Relaxed surfaces of Cu2CdGeTeS3 (Cm)

Miller indices refer to the conventional cell with roughly a = 8.1 Å, b = 8.1 Å, c = 6.7 Å, beta = 125.5°. A slab's termination, or an adsorbate's site, needn't be the most stable one. Unless it was free, the lattice is the bulk crystal's, which may come from another functional.

A (001) slab (3 Cd, 6 Cu, 3 Ge, 9 S and 3 Te atoms), relaxed in r2SCAN with the first 12 atoms held:
24
Lattice="5.6659 0 0 -0.0267 5.6658 0 0 0 30.6606" pbc="T T F"
Cu 1.463 1.665 12.617
Cu 3.981 4.195 12.617
S 2.895 0.226 13.742
S 5.427 2.77 13.742
Cd 1.194 4.45 15.084
Ge 4.204 1.455 15.15
S 5.436 0.229 16.604
Te 2.778 2.875 16.738
Cu 1.068 1.455 18.044
Cu 4.189 4.591 18.044
S 2.514 0.03 19.169
S 5.621 3.152 19.169
Cu 4.309 4.192 8.185
S 0.304 2.874 8.293
S 2.637 5.502 8.285
Cd 4.153 1.514 9.616
Ge 1.456 4.204 9.726
S 2.691 2.958 11.176
Te 0.028 5.613 11.331
Cd 4.097 1.562 20.56
Ge 1.293 4.348 20.561
S 2.39 2.928 21.911
Cu 3.955 4.291 22.306
Te 0.131 0.181 22.352

A (010) slab (3 Cd, 6 Cu, 3 Ge, 9 S and 3 Te atoms), relaxed in r2SCAN:
24
Lattice="6.6736 0 0 -1.9991 6.5312 0 0 0 25.9631" pbc="T T F"
S 4.596 4.223 7.087
Cu 2.637 3.898 7.811
Te 5.865 0.84 8.619
Ge 5.44 3.38 8.906
S 0.962 4.071 9.095
Cd 1.465 6.487 9.494
Cu 2.286 3.226 10.762
S 4.391 4.151 10.795
Cu 4.442 6.505 11.003
S 1.956 0.972 11.203
Ge 3.15 0.197 12.982
S 5.39 0.678 12.982
Cd 5.376 3.24 12.982
Te 1.321 4.167 12.982
S 1.956 0.972 14.761
Cu 4.442 6.505 14.961
Cu 2.286 3.226 15.201
S 4.391 4.151 15.168
Cd 1.465 6.487 16.469
S 0.962 4.071 16.868
Ge 5.44 3.38 17.057
Te 5.865 0.84 17.344
Cu 2.637 3.898 18.152
S 4.596 4.223 18.876

A (001) slab (3 Cd, 6 Cu, 3 Ge, 9 S and 3 Te atoms), relaxed in r2SCAN with the first 8 atoms held:
24
Lattice="5.6659 0 0 -0.0267 5.6658 0 0 0 29.2072" pbc="T T F"
S 5.436 0.229 12.617
Te 2.778 2.875 12.751
Cu 1.068 1.455 14.057
Cu 4.189 4.591 14.057
S 2.514 0.03 15.182
S 5.621 3.152 15.182
Cd 3.947 1.71 16.524
Ge 1.264 4.381 16.59
Te 0.52 5.122 7.311
S 2.243 3.407 7.576
Cu 1.446 1.538 8.568
Cu 4.108 4.212 8.568
S 2.976 0.223 9.76
S 5.43 2.688 9.76
Cd 1.198 4.447 11.041
Ge 4.2 1.459 11.177
S 2.5 3.151 18.049
Te 5.524 0.141 18.17
Cu 1.323 1.818 19.52
Cu 3.827 4.334 19.52
S 2.78 0.371 20.647
S 5.281 2.884 20.647
Cd 0.479 5.163 21.458
Ge 4.313 1.346 22.141

A (111) slab (4 Cd, 8 Cu, 4 Ge, 12 S and 4 Te atoms), relaxed in r2SCAN with the first 13 atoms held:
32
Lattice="5.6659 0 0 -2.7796 10.0054 0 0 0 26.1699" pbc="T T F"
Ge 4.189 2.611 10.819
S 2.965 0.743 11.289
Cu 1.631 8.941 11.461
Te -0.078 7.04 11.788
Cd 1.505 4.819 12.323
S -0.169 2.881 12.669
Cu 1.263 1.061 12.834
S 2.93 9.19 13.336
Ge -1.504 7.371 13.892
S 2.938 5.503 14.362
Cu 4.384 3.695 14.535
Te 2.675 1.795 14.862
Cd 1.478 9.579 15.396
S 0.213 9.589 7.29
S 0.161 6.001 8.074
Ge 1.068 7.95 8.301
Te -0.257 2.333 8.553
Cu 1.201 4.324 9.061
Cd 1.476 0.301 9.2
S 2.824 8.143 9.623
Cu -1.422 6.31 9.713
S 2.994 4.481 10.312
S -0.176 7.607 15.724
Cu 1.5 5.916 16.165
S 0.075 4.036 16.363
Ge 1.216 2.151 16.952
Cu -1.821 8.116 17.128
S 0.109 0.206 17.445
Cd 3.735 4.563 17.826
Cu 4.04 1.178 18.215
Te 2.301 6.737 18.485
S 2.463 2.488 18.793

A (11-2) slab (4 Cd, 8 Cu, 4 Ge, 12 S and 4 Te atoms), relaxed in r2SCAN with the first 11 atoms held:
32
Lattice="5.6659 0 0 -2.6995 10.1621 0 0 0 26.2954" pbc="T T F"
S 2.983 4.641 11.327
Cu 1.685 6.446 11.89
S 2.797 8.482 11.936
Ge 4.189 0.111 12.469
Te -0.052 2.159 13.054
Cu 4.203 4.307 13.241
S 0.239 5.842 13.603
Cd -1.194 7.98 13.84
S 0.257 10.013 14.353
Cu 1.658 1.656 14.916
S 2.771 3.692 14.962
S 3.027 5.162 7.604
S -2.375 9.612 7.95
Cu 1.367 3.944 8.178
Cd 2.166 7.483 8.278
S -0.32 2.894 8.951
Cu 4.495 0.3 9.216
Ge 4.278 4.836 9.457
Te -0.047 6.982 9.97
Cu -1.675 9.062 10.036
S 2.852 0.396 10.627
Cd 1.517 2.604 10.794
Ge 1.452 5.461 15.488
Te 2.859 7.546 16.082
Cu 1.371 9.655 16.34
S 0.116 1.105 16.576
Cd 4.325 3.353 17.044
Cu -0.66 7.22 17.319
S 0.31 5.221 17.379
Ge 1.845 0.83 17.915
S 0.137 9.078 18.167
Te 2.783 2.679 19.275

A (010) slab (6 Cd, 12 Cu, 6 Ge, 18 S and 6 Te atoms), relaxed in r2SCAN:
48
Lattice="8.0316 0 0 0.2635 10.8537 0 0 0 26.7981" pbc="T T F"
S 2.345 9.883 7.272
S 6.277 9.656 7.7
Cu 0.317 10.371 7.783
Cu 4.259 10.588 8.018
Ge 2.32 3.279 9.054
Te 4.398 6.58 9.211
Te 0.277 1.471 9.349
Cd 2.198 8.326 9.266
S 3.885 1.494 9.395
S 8.115 6.905 9.388
Ge 6.35 8.256 9.464
Cd 5.955 2.66 9.935
Cu 4.003 0.035 11.159
S 2.124 4.283 11.196
Cu 0.173 5.513 11.174
S 6.281 9.717 11.24
Cu 8.008 0.096 11.534
Cu 4.061 5.519 11.532
S 2.27 9.752 11.511
S 6.164 4.401 11.711
Ge 2.325 8.387 13.304
Te 4.203 1.343 13.377
S 7.929 1.458 13.406
Cd 1.954 2.987 13.368
Te 0.319 6.77 13.422
S 4.045 6.884 13.392
Cd 6.101 8.414 13.43
Ge 6.209 2.96 13.494
S 2.28 9.828 15.087
Cu 7.945 0.093 15.266
S 6.154 4.325 15.287
Cu 4.124 5.523 15.265
Cu 4.057 0.086 15.624
S 2.133 4.29 15.558
Cu 8.151 5.461 15.639
S 6.271 9.71 15.603
Cd 2.071 8.087 16.863
Ge 2.202 2.83 17.335
S 3.967 1.478 17.41
Te 4.425 6.898 17.449
S 8.033 6.921 17.403
Cd 6.082 2.899 17.532
Te 0.25 1.153 17.588
Ge 6.467 8.706 17.744
Cu 8.143 5.162 18.78
Cu 4.201 4.944 19.015
S 2.129 4.229 19.099
S 6.229 4.456 19.526
